Relaxed crystal structures

Tl2HSBr (P21/m), relaxed in r2SCAN+rVV10:
{"group": "P2_1/m", "cell": {"a": 6.443, "b": 4.599, "c": 9.247, "beta": 109.23}, "sites": [["Tl", "2e", 0.2664, 0.25, 0.4335], ["Tl", "2e", 0.2823, 0.25, 0.9948], ["H", "2e", 0.5671, 0.25, 0.7743], ["S", "2e", 0.7871, 0.25, 0.8055], ["Br", "2e", 0.76, 0.25, 0.3001]]}

TlPb2Br5 (I4/mcm), relaxed in r2SCAN+rVV10:
{"group": "I4/mcm", "cell": {"a": 8.36, "c": 14.043}, "sites": [["Tl", "4a", 0, 0, 0.25], ["Pb", "8h", 0.1622, 0.6622, 0], ["Br", "4c", 0, 0, 0], ["Br", "16l", 0.155, 0.655, 0.3594]]}

Tl2HfBr6 (P4/mnc), relaxed in r2SCAN+rVV10:
{"group": "P4/mnc", "cell": {"a": 7.218, "c": 10.84}, "sites": [["Tl", "4d", 0, 0.5, 0.25], ["Hf", "2a", 0, 0, 0], ["Br", "4e", 0, 0, 0.2416], ["Br", "8h", 0.2985, 0.2011, 0]]}

TlCdBr3 (Pnma), relaxed in r2SCAN+rVV10:
{"group": "Pnma", "cell": {"a": 9.332, "b": 4.115, "c": 15.332}, "sites": [["Tl", "4c", 0.4334, 0.25, 0.8242], ["Cd", "4c", 0.1667, 0.25, 0.0569], ["Br", "4c", 0.2908, 0.25, 0.2144], ["Br", "4c", 0.1639, 0.25, 0.4933], ["Br", "4c", 0.0256, 0.25, 0.8944]]}

TlRa2Br5 (I4/mcm), relaxed in r2SCAN+rVV10:
{"group": "I4/mcm", "cell": {"a": 9.161, "c": 13.582}, "sites": [["Tl", "4a", 0, 0, 0.25], ["Ra", "8h", 0.1545, 0.6545, 0], ["Br", "4c", 0, 0, 0], ["Br", "16l", 0.1483, 0.6483, 0.3527]]}

TlBa2Br5 (I4/mcm), relaxed in r2SCAN+rVV10:
{"group": "I4/mcm", "cell": {"a": 8.896, "c": 13.727}, "sites": [["Tl", "4a", 0, 0, 0.25], ["Ba", "8h", 0.1553, 0.6553, 0], ["Br", "4c", 0, 0, 0], ["Br", "16l", 0.1483, 0.6483, 0.3559]]}

Cs4TlBr5 (R-3m), relaxed in r2SCAN+rVV10:
{"group": "R-3m", "cell": {"a": 5.94, "c": 36.399}, "sites": [["Tl", "3a", 0, 0, 0], ["Cs", "6c", 0, 0, 0.2008], ["Cs", "6c", 0, 0, 0.3985], ["Br", "6c", 0, 0, 0.097], ["Br", "6c", 0, 0, 0.302], ["Br", "3b", 0, 0, 0.5]]}

Cs3TlBr4 (I41/amd), relaxed in r2SCAN+rVV10:
{"group": "I4_1/amd", "origin": 1, "cell": {"a": 8.37, "c": 16.715}, "sites": [["Tl", "4a", 0, 0, 0], ["Cs", "4b", 0, 0, 0.5], ["Cs", "8e", 0, 0, 0.2517], ["Br", "16f", 0.2397, 0.25, 0.125]]}

Cs4TlBr5 (C2/m), relaxed in r2SCAN+rVV10:
{"group": "C2/m", "cell": {"a": 18.766, "b": 8.403, "c": 13.275, "beta": 134.98}, "sites": [["Tl", "4i", 0.0979, 0, 0.8967], ["Cs", "4i", 0.2018, 0, 0.2988], ["Cs", "4i", 0.3007, 0, 0.7016], ["Cs", "4i", 0.3989, 0, 0.0973], ["Cs", "2c", 0, 0, 0.5], ["Cs", "2d", 0, 0.5, 0.5], ["Br", "4g", 0, 0.2391, 0], ["Br", "8j", 0.0958, 0.2437, 0.3928], ["Br", "8j", 0.2008, 0.2495, 0.8062]]}
